Relaxed structures: Ni(111) on BeAl2O4(101) (olivine structure)

The metal film is strained to fit the substrate, and the learned potential PET-MAD placed it. DFT then relaxed the substrate's upper half and the film's two nearest planes, with the rest of the film rigid.

The substrate's slab alone (48 Al, 24 Be and 96 O atoms), relaxed in r2SCAN+rVV10:
168
Lattice="0 -10.9279 0 10.3725 -5.464 0 0 0 30.2953" pbc="T T F"
Be 5.688 -9.561 5.5
Be 5.688 -4.097 5.5
O 5.55 -13.62 5.797
O 5.55 -10.964 5.797
O 5.55 -8.156 5.797
O 5.55 -5.5 5.797
O 1.321 -9.562 6.188
Be 2.838 -9.561 6.229
O 0.779 -6.83 6.244
O 1.321 -4.098 6.188
Be 2.838 -4.097 6.229
O 0.779 -1.366 6.244
Al 4.436 -12.293 6.507
Al 4.436 -6.829 6.507
O 7.742 -12.293 6.742
O 7.742 -6.829 6.742
Al 9.454 -12.294 6.787
Al 9.454 -6.83 6.787
O 3.256 -10.906 6.949
O 3.257 -8.217 6.95
O 3.256 -5.442 6.949
O 3.257 -2.753 6.95
O 7.751 -9.561 6.972
O 7.751 -4.097 6.972
Al 6.688 -13.644 7.412
Al 1.361 -10.94 7.374
Al 6.688 -10.942 7.411
Al 1.361 -8.184 7.374
Al 6.688 -8.18 7.412
Al 1.361 -5.476 7.374
Al 6.688 -5.478 7.411
Al 1.361 -2.72 7.374
O 9.907 -13.6 7.964
O 5.501 -12.293 7.986
O 9.907 -10.988 7.964
O 9.907 -8.136 7.964
O 5.501 -6.829 7.986
O 9.907 -5.524 7.964
O 5.523 -9.561 8.235
O 5.523 -4.097 8.235
Al 8.86 -15.026 8.574
Al 3.729 -9.561 8.639
Al 8.86 -9.562 8.574
Al 3.729 -4.097 8.639
O 1.833 -9.562 8.664
O 1.833 -4.098 8.664
O 1.53 -6.83 8.751
O 1.53 -1.366 8.751
Be 10.29 -12.294 8.95
Be 10.29 -6.83 8.95
O 7.496 -13.741 9.176
O 7.495 -10.846 9.176
O 7.496 -8.277 9.176
O 7.495 -5.382 9.176
Be 4.797 -12.293 9.389
Be 4.797 -6.829 9.389
Be 6.546 -9.561 9.554
Be 6.546 -4.097 9.554
O 3.835 -11.024 9.787
O 3.835 -8.099 9.787
O 3.835 -5.56 9.787
O 3.835 -2.635 9.787
Be 1.147 -9.562 10.092
Be 1.147 -4.098 10.092
O 9.834 -15.026 10.186
O 9.834 -9.562 10.186
O 9.558 -12.294 10.292
O 9.558 -6.83 10.292
Al 7.612 -12.293 10.375
Al 2.409 -6.83 10.407
Al 7.612 -6.83 10.375
Al 2.409 -1.366 10.407
O 5.786 -12.294 10.731
O 5.786 -6.83 10.731
O 5.902 -9.562 10.991
O 5.902 -4.098 10.991
O 1.417 -10.843 11.11
O 1.417 -8.281 11.11
O 1.417 -5.379 11.11
O 1.417 -2.817 11.11
Al 9.92 -13.66 11.482
Al 4.734 -10.928 11.482
Al 9.92 -10.928 11.482
Al 4.734 -8.196 11.482
Al 9.92 -8.196 11.482
Al 4.734 -5.464 11.482
Al 9.92 -5.464 11.482
Al 4.734 -2.732 11.482
O 8.046 -13.575 11.88
O 8.046 -11.013 11.88
O 8.052 -8.113 11.88
O 8.052 -5.547 11.88
O 3.575 -12.294 11.973
O 3.568 -6.83 11.973
O 3.678 -9.556 12.238
O 3.678 -4.103 12.239
Al 1.855 -9.567 12.598
Al 7.057 -9.56 12.573
Al 1.855 -4.093 12.598
Al 7.057 -4.1 12.573
O 10.287 -15.02 12.678
O 10.287 -9.568 12.678
O 10.003 -12.294 12.768
O 10.015 -6.83 12.777
Be 8.302 -12.294 12.881
Be 8.328 -6.83 12.884
O 5.634 -13.751 13.178
O 5.634 -10.836 13.177
O 5.641 -8.296 13.174
O 5.641 -5.364 13.174
Be 2.924 -12.294 13.41
Be 2.939 -6.83 13.419
Be 4.682 -9.566 13.577
Be 4.682 -4.094 13.577
O 1.974 -11.01 13.785
O 1.957 -8.093 13.826
O 1.957 -5.567 13.826
O 1.974 -2.651 13.785
Be 9.551 -15.029 14.023
Be 9.551 -9.559 14.023
O 7.946 -15.015 14.226
O 7.946 -9.573 14.225
Al 5.738 -12.293 14.339
O 7.636 -12.294 14.316
Al 0.581 -6.83 14.334
Al 5.753 -6.83 14.335
O 7.648 -6.83 14.306
Al 0.61 -1.366 14.394
O 3.942 -12.294 14.731
O 3.96 -6.83 14.689
O 9.954 -13.701 15.023
O 9.954 -10.887 15.023
O 3.978 -9.582 14.97
O 9.932 -8.258 15.002
O 9.932 -5.402 15.001
O 3.978 -4.078 14.97
Al 2.826 -8.243 15.549
Al 2.826 -5.418 15.549
Al 8.103 -13.673 15.61
Al 2.787 -10.923 15.562
Al 8.103 -10.916 15.609
Al 8.099 -8.204 15.605
Al 8.099 -5.457 15.606
Al 2.787 -2.737 15.562
O 6.209 -13.643 16.035
O 6.209 -10.947 16.03
O 6.212 -8.173 15.988
O 6.212 -5.487 15.989
O 1.704 -1.366 15.984
Al 0.021 -9.57 16.184
O 1.729 -9.568 16.208
O 1.937 -6.83 16.232
Al 0.021 -4.091 16.183
O 1.73 -4.093 16.208
Al 5.023 -9.538 16.477
Al 5.021 -4.124 16.478
O 8.697 -15.027 16.727
Be 6.626 -12.298 16.746
O 8.695 -9.562 16.726
Be 6.586 -6.831 16.746
O 8.145 -12.295 16.791
O 8.12 -6.831 16.794
O 3.922 -8.22 17.137
O 3.922 -5.44 17.137
O 3.912 -10.894 17.169
O 3.91 -2.768 17.171
Be 3.384 -6.83 17.303
Be 3.803 -12.296 17.492

The substrate's slab alone (48 Al, 24 Be and 96 O atoms), relaxed in r2SCAN+rVV10:
168
Lattice="0 -10.9279 0 10.3725 -5.464 0 0 0 30.2953" pbc="T T F"
Be 5.688 -9.561 5.5
Be 5.688 -4.097 5.5
O 5.55 -13.62 5.797
O 5.55 -10.964 5.797
O 5.55 -8.156 5.797
O 5.55 -5.5 5.797
O 1.321 -9.562 6.188
Be 2.838 -9.561 6.229
O 0.779 -6.83 6.244
O 1.321 -4.098 6.188
Be 2.838 -4.097 6.229
O 0.779 -1.366 6.244
Al 4.436 -12.293 6.507
Al 4.436 -6.829 6.507
O 7.742 -12.293 6.742
O 7.742 -6.829 6.742
Al 9.454 -12.294 6.787
Al 9.454 -6.83 6.787
O 3.256 -10.906 6.949
O 3.257 -8.217 6.95
O 3.256 -5.442 6.949
O 3.257 -2.753 6.95
O 7.751 -9.561 6.972
O 7.751 -4.097 6.972
Al 6.688 -13.644 7.412
Al 1.361 -10.94 7.374
Al 6.688 -10.942 7.411
Al 1.361 -8.184 7.374
Al 6.688 -8.18 7.412
Al 1.361 -5.476 7.374
Al 6.688 -5.478 7.411
Al 1.361 -2.72 7.374
O 9.907 -13.6 7.964
O 5.501 -12.293 7.986
O 9.907 -10.988 7.964
O 9.907 -8.136 7.964
O 5.501 -6.829 7.986
O 9.907 -5.524 7.964
O 5.523 -9.561 8.235
O 5.523 -4.097 8.235
Al 8.86 -15.026 8.574
Al 3.729 -9.561 8.639
Al 8.86 -9.562 8.574
Al 3.729 -4.097 8.639
O 1.833 -9.562 8.664
O 1.833 -4.098 8.664
O 1.53 -6.83 8.751
O 1.53 -1.366 8.751
Be 10.29 -12.294 8.95
Be 10.29 -6.83 8.95
O 7.496 -13.741 9.176
O 7.495 -10.846 9.176
O 7.496 -8.277 9.176
O 7.495 -5.382 9.176
Be 4.797 -12.293 9.389
Be 4.797 -6.829 9.389
Be 6.546 -9.561 9.554
Be 6.546 -4.097 9.554
O 3.835 -11.024 9.787
O 3.835 -8.099 9.787
O 3.835 -5.56 9.787
O 3.835 -2.635 9.787
Be 1.147 -9.562 10.092
Be 1.147 -4.098 10.092
O 9.834 -15.026 10.186
O 9.834 -9.562 10.186
O 9.558 -12.294 10.292
O 9.558 -6.83 10.292
Al 7.612 -12.293 10.375
Al 2.409 -6.83 10.407
Al 7.612 -6.83 10.375
Al 2.409 -1.366 10.407
O 5.786 -12.294 10.731
O 5.786 -6.83 10.731
O 5.902 -9.562 10.991
O 5.902 -4.098 10.991
O 1.417 -10.843 11.11
O 1.417 -8.281 11.11
O 1.417 -5.379 11.11
O 1.417 -2.817 11.11
Al 9.92 -13.66 11.482
Al 4.734 -10.928 11.482
Al 9.92 -10.928 11.482
Al 4.734 -8.196 11.482
Al 9.92 -8.196 11.482
Al 4.734 -5.464 11.482
Al 9.92 -5.464 11.482
Al 4.734 -2.732 11.482
O 8.046 -13.575 11.882
O 8.046 -11.013 11.882
O 8.046 -8.111 11.882
O 8.046 -5.549 11.882
O 3.575 -12.294 11.974
O 3.575 -6.83 11.974
O 3.681 -9.562 12.234
O 3.681 -4.098 12.234
Al 1.855 -9.562 12.592
Al 7.055 -9.562 12.571
Al 1.855 -4.098 12.592
Al 7.055 -4.098 12.571
O 10.283 -15.026 12.673
O 10.283 -9.562 12.673
O 10.01 -12.294 12.779
O 10.01 -6.83 12.779
Be 8.322 -12.294 12.885
Be 8.322 -6.83 12.885
O 5.63 -13.757 13.182
O 5.63 -10.832 13.182
O 5.63 -8.293 13.182
O 5.63 -5.368 13.182
Be 2.924 -12.294 13.411
Be 2.924 -6.83 13.411
Be 4.668 -9.562 13.579
Be 4.668 -4.098 13.579
O 1.974 -11.01 13.788
O 1.974 -8.114 13.788
O 1.974 -5.546 13.788
O 1.974 -2.651 13.788
Be 9.548 -15.026 14.017
Be 9.548 -9.562 14.017
O 7.935 -15.026 14.226
O 7.935 -9.562 14.226
Al 5.738 -12.294 14.331
O 7.633 -12.294 14.312
Al 5.738 -6.83 14.331
O 7.633 -6.83 14.312
Al 0.609 -6.83 14.392
Al 0.609 -1.366 14.392
O 3.945 -12.294 14.732
O 3.945 -6.83 14.732
O 9.933 -13.72 15.002
O 9.933 -10.868 15.002
O 3.968 -9.562 14.983
O 9.933 -8.256 15.002
O 9.933 -5.404 15.002
O 3.968 -4.098 14.983
Al 8.107 -13.673 15.6
Al 2.78 -10.914 15.556
Al 8.107 -10.916 15.6
Al 2.78 -8.211 15.556
Al 8.107 -8.209 15.6
Al 8.107 -5.452 15.6
Al 2.78 -5.45 15.556
Al 2.78 -2.747 15.556
O 6.212 -13.639 16.027
O 6.211 -10.95 16.026
O 6.212 -8.175 16.027
O 1.713 -6.83 15.992
O 6.211 -5.486 16.026
O 1.713 -1.367 15.992
Al 0.015 -9.562 16.178
O 1.726 -9.562 16.224
Al 0.015 -4.098 16.178
O 1.726 -4.098 16.224
Al 5.03 -9.563 16.463
Al 5.03 -4.099 16.463
O 8.694 -15.026 16.728
Be 6.633 -12.295 16.744
O 8.694 -9.562 16.728
Be 6.633 -6.831 16.744
O 8.15 -12.295 16.785
O 8.15 -6.83 16.785
O 3.914 -10.892 17.171
O 3.914 -8.234 17.171
O 3.914 -5.428 17.171
O 3.914 -2.77 17.171
Be 3.784 -12.295 17.471
Be 3.784 -6.831 17.471

The strained film alone (84 Ni atoms), relaxed in r2SCAN+rVV10:
84
Lattice="0 -10.9279 0 10.3725 -5.464 0 0 0 30.2953" pbc="T T F"
Ni 10.311 -14.344 19.621
Ni 7.841 -13.563 19.621
Ni 5.371 -12.783 19.621
Ni 2.902 -12.002 19.621
Ni 9.817 -12.002 19.621
Ni 7.347 -11.222 19.621
Ni 4.877 -10.441 19.621
Ni 2.408 -9.66 19.621
Ni 9.323 -9.66 19.621
Ni 6.853 -8.88 19.621
Ni 4.383 -8.099 19.621
Ni 1.914 -7.319 19.621
Ni 8.829 -7.319 19.621
Ni 6.359 -6.538 19.621
Ni 3.889 -5.758 19.621
Ni 1.42 -4.977 19.621
Ni 8.335 -4.977 19.621
Ni 5.865 -4.196 19.621
Ni 3.396 -3.416 19.621
Ni 0.926 -2.635 19.621
Ni 0.432 -0.294 19.621
Ni 9.764 -15.68 21.576
Ni 9.27 -13.338 21.576
Ni 6.8 -12.557 21.576
Ni 4.331 -11.777 21.576
Ni 1.861 -10.996 21.576
Ni 8.776 -10.996 21.576
Ni 6.306 -10.216 21.576
Ni 3.837 -9.435 21.576
Ni 1.367 -8.654 21.576
Ni 8.282 -8.654 21.576
Ni 5.812 -7.874 21.576
Ni 3.343 -7.093 21.576
Ni 10.258 -7.093 21.576
Ni 0.873 -6.313 21.576
Ni 7.788 -6.313 21.576
Ni 5.319 -5.532 21.576
Ni 2.849 -4.752 21.576
Ni 0.379 -3.971 21.576
Ni 7.294 -3.971 21.576
Ni 4.825 -3.19 21.576
Ni 2.355 -2.41 21.576
Ni 8.726 -14.679 23.538
Ni 6.256 -13.899 23.538
Ni 8.232 -12.338 23.538
Ni 5.762 -11.557 23.538
Ni 3.292 -10.777 23.538
Ni 10.207 -10.776 23.538
Ni 0.823 -9.996 23.538
Ni 7.738 -9.996 23.538
Ni 5.268 -9.215 23.538
Ni 2.798 -8.435 23.538
Ni 9.713 -8.435 23.538
Ni 0.329 -7.654 23.538
Ni 7.244 -7.654 23.538
Ni 4.774 -6.874 23.538
Ni 2.304 -6.093 23.538
Ni 9.219 -6.093 23.538
Ni 6.75 -5.313 23.538
Ni 4.28 -4.532 23.538
Ni 1.811 -3.751 23.538
Ni 3.786 -2.19 23.538
Ni 1.317 -1.41 23.538
Ni 10.207 -14.419 25.54
Ni 7.738 -13.639 25.54
Ni 5.268 -12.858 25.54
Ni 2.798 -12.078 25.54
Ni 9.713 -12.078 25.54
Ni 7.244 -11.297 25.54
Ni 4.774 -10.516 25.54
Ni 2.305 -9.736 25.54
Ni 9.22 -9.736 25.54
Ni 6.75 -8.955 25.54
Ni 4.28 -8.175 25.54
Ni 1.811 -7.394 25.54
Ni 8.726 -7.394 25.54
Ni 6.256 -6.613 25.54
Ni 3.786 -5.833 25.54
Ni 1.317 -5.052 25.54
Ni 8.232 -5.052 25.54
Ni 5.762 -4.272 25.54
Ni 3.292 -3.491 25.54
Ni 0.823 -2.711 25.54
Ni 0.329 -0.369 25.54
